Relaxed surfaces of Sc2Co3Ga (P63/mmc)

Miller indices refer to the conventional cell with roughly a = 4.9 Å, c = 7.8 Å. A slab's termination, or an adsorbate's site, needn't be the most stable one. Unless it was free, the lattice is the bulk crystal's, which may come from another functional.

A (10-12) slab (18 Co, 6 Ga and 12 Sc atoms), relaxed in RPBE:
36
Lattice="5.0913 0 0 0 11.7692 0 0 0 23.4249" pbc="T T F"
Sc 0 2.72 7.679
Co 1.241 0.001 8.155
Co 3.851 0.001 8.155
Sc 2.546 9.271 8.213
Co 0 5.322 8.631
Ga 0 7.725 8.654
Ga 2.546 1.906 8.828
Sc 2.546 6.028 9.205
Co 0 10.116 9.21
Co 1.206 3.643 9.801
Co 3.885 3.643 9.801
Sc 0 1.09 10.208
Sc 2.546 11.135 10.417
Co 1.36 8.443 10.663
Co 3.731 8.443 10.663
Sc 0 5.895 11.051
Co 2.546 2.001 11.413
Ga 2.546 4.439 11.712
Ga 0 10.323 11.712
Co 2.546 6.877 12.012
Sc 0 2.982 12.374
Co 1.36 0.435 12.762
Co 3.731 0.435 12.762
Sc 2.546 9.512 13.007
Sc 0 7.788 13.217
Co 1.206 5.234 13.624
Co 3.885 5.234 13.624
Sc 2.546 2.85 14.22
Co 0 10.531 14.215
Ga 2.546 6.972 14.597
Ga 0 1.153 14.771
Co 0 3.555 14.794
Sc 2.546 11.376 15.211
Co 1.241 8.877 15.27
Co 3.851 8.877 15.27
Sc 0 6.158 15.746

A (10-12) slab with N added as an adsorbate (18 Co, 6 Ga, 1 N and 12 Sc atoms), relaxed in RPBE with the first 21 atoms held:
37
Lattice="5.0913 0 0 0 11.7692 0 0 0 23.4249" pbc="T T F"
Sc 0 2.72 6.429
Co 1.241 0.001 6.905
Co 3.851 0.001 6.905
Sc 2.546 9.271 6.963
Co 0 5.322 7.381
Ga 0 7.725 7.404
Ga 2.546 1.906 7.578
Sc 2.546 6.028 7.955
Co 0 10.116 7.96
Co 1.206 3.643 8.551
Co 3.885 3.643 8.551
Sc 0 1.09 8.958
Sc 2.546 11.135 9.167
Co 1.36 8.443 9.413
Co 3.731 8.443 9.413
Sc 0 5.895 9.801
Co 2.546 2.001 10.163
Ga 2.546 4.439 10.462
Ga 0 10.323 10.462
Co 2.546 6.877 10.762
Sc 0 2.982 11.124
Co 1.361 0.416 11.544
Co 3.73 0.416 11.544
Sc 2.546 9.523 11.768
Sc 0 7.788 11.963
Co 1.205 5.242 12.37
Co 3.886 5.242 12.37
Sc 2.546 2.838 12.971
Co 0 10.573 12.97
Ga 2.546 6.962 13.333
Ga 0 1.229 13.492
Co 0 3.599 13.546
Sc 2.546 11.364 14.023
Co 1.296 8.843 14.174
Co 3.796 8.843 14.174
Sc 0 6.171 14.498
N 0 9.962 14.654

A (10-12) slab with N added as an adsorbate (18 Co, 6 Ga, 1 N and 12 Sc atoms), relaxed in RPBE with the first 21 atoms held:
37
Lattice="5.0913 0 0 0 11.7692 0 0 0 23.4249" pbc="T T F"
Sc 0 2.72 6.429
Co 1.241 0.001 6.905
Co 3.851 0.001 6.905
Sc 2.546 9.271 6.963
Co 0 5.322 7.381
Ga 0 7.725 7.404
Ga 2.546 1.906 7.578
Sc 2.546 6.028 7.955
Co 0 10.116 7.96
Co 1.206 3.643 8.551
Co 3.885 3.643 8.551
Sc 0 1.09 8.958
Sc 2.546 11.135 9.167
Co 1.36 8.443 9.413
Co 3.731 8.443 9.413
Sc 0 5.895 9.801
Co 2.546 2.001 10.163
Ga 2.546 4.439 10.462
Ga 0 10.323 10.462
Co 2.546 6.877 10.762
Sc 0 2.982 11.124
Co 1.375 0.404 11.519
Co 3.716 0.404 11.519
Sc 2.546 9.516 11.719
Sc 0 7.772 12.005
Co 1.199 5.241 12.375
Co 3.893 5.241 12.375
Co 0 10.499 12.942
Sc 2.546 2.842 12.968
Ga 2.546 6.99 13.331
Ga 0 1.131 13.487
Co 0 3.536 13.524
Sc 2.546 11.313 13.968
Co 1.228 8.828 14.19
Co 3.864 8.828 14.19
Sc 0 6.069 14.663
N 0 8.033 15.18

A (0001) slab (12 Co, 4 Ga and 8 Sc atoms), relaxed in RPBE:
24
Lattice="5.0913 0 0 0 8.8185 0 0 0 22.6942" pbc="T T F"
Ga 0 8.807 7.488
Sc 2.546 7.383 8.005
Sc 0 2.943 8.107
Co 1.378 0.85 9.293
Co 3.713 0.85 9.293
Co 0 7.163 9.296
Co 2.546 2.951 9.485
Co 1.258 5.141 9.5
Co 3.833 5.141 9.5
Sc 0 2.955 10.935
Sc 2.546 7.332 10.871
Ga 0 8.813 11.161
Ga 2.546 4.415 11.533
Sc 2.546 1.455 11.759
Sc 0 5.895 11.823
Co 0 1.458 13.209
Co 1.288 8.087 13.194
Co 3.804 8.087 13.194
Co 1.167 3.56 13.401
Co 3.924 3.56 13.401
Co 2.546 6.065 13.398
Sc 2.546 1.466 14.587
Sc 0 5.844 14.689
Ga 2.546 4.42 15.206

A (0001) slab with N added as an adsorbate (12 Co, 4 Ga, 1 N and 8 Sc atoms), relaxed in RPBE with the first 15 atoms held:
25
Lattice="5.0913 0 0 0 8.8185 0 0 0 22.6942" pbc="T T F"
Ga 0 8.807 6.238
Sc 2.546 7.383 6.755
Sc 0 2.943 6.857
Co 1.378 0.85 8.043
Co 3.713 0.85 8.043
Co 0 7.163 8.046
Co 2.546 2.951 8.235
Co 1.258 5.141 8.25
Co 3.833 5.141 8.25
Sc 2.546 7.332 9.621
Sc 0 2.955 9.685
Ga 0 8.813 9.911
Ga 2.546 4.415 10.283
Sc 2.546 1.455 10.509
Sc 0 5.895 10.573
Co 1.328 8.138 11.971
Co 3.766 8.133 11.982
Co 5.07 1.474 12.144
Co 1.149 3.618 12.144
Co 3.927 3.602 12.142
Co 2.542 6.089 12.056
N 0.012 8.694 13.102
Sc 2.47 1.623 13.373
Sc 0.001 6.364 13.487
Ga 2.547 4.579 13.909

A (0001) slab with N added as an adsorbate (12 Co, 4 Ga, 1 N and 8 Sc atoms), relaxed in RPBE with the first 15 atoms held:
25
Lattice="5.0913 0 0 0 8.8185 0 0 0 22.6942" pbc="T T F"
Ga 0 8.807 6.238
Sc 2.546 7.383 6.755
Sc 0 2.943 6.857
Co 1.378 0.85 8.043
Co 3.713 0.85 8.043
Co 0 7.163 8.046
Co 2.546 2.951 8.235
Co 1.258 5.141 8.25
Co 3.833 5.141 8.25
Sc 2.546 7.332 9.621
Sc 0 2.955 9.685
Ga 0 8.813 9.911
Ga 2.546 4.415 10.283
Sc 2.546 1.455 10.509
Sc 0 5.895 10.573
Co 0.001 1.438 11.93
Co 1.211 8.062 11.967
Co 3.881 8.061 11.967
Co 1.175 3.519 12.135
Co 3.917 3.519 12.135
Co 2.546 5.948 12.352
N 2.546 7.659 13.118
Sc 2.548 1.113 13.378
Sc 0.001 5.601 13.474
Ga 2.546 4.123 14.018
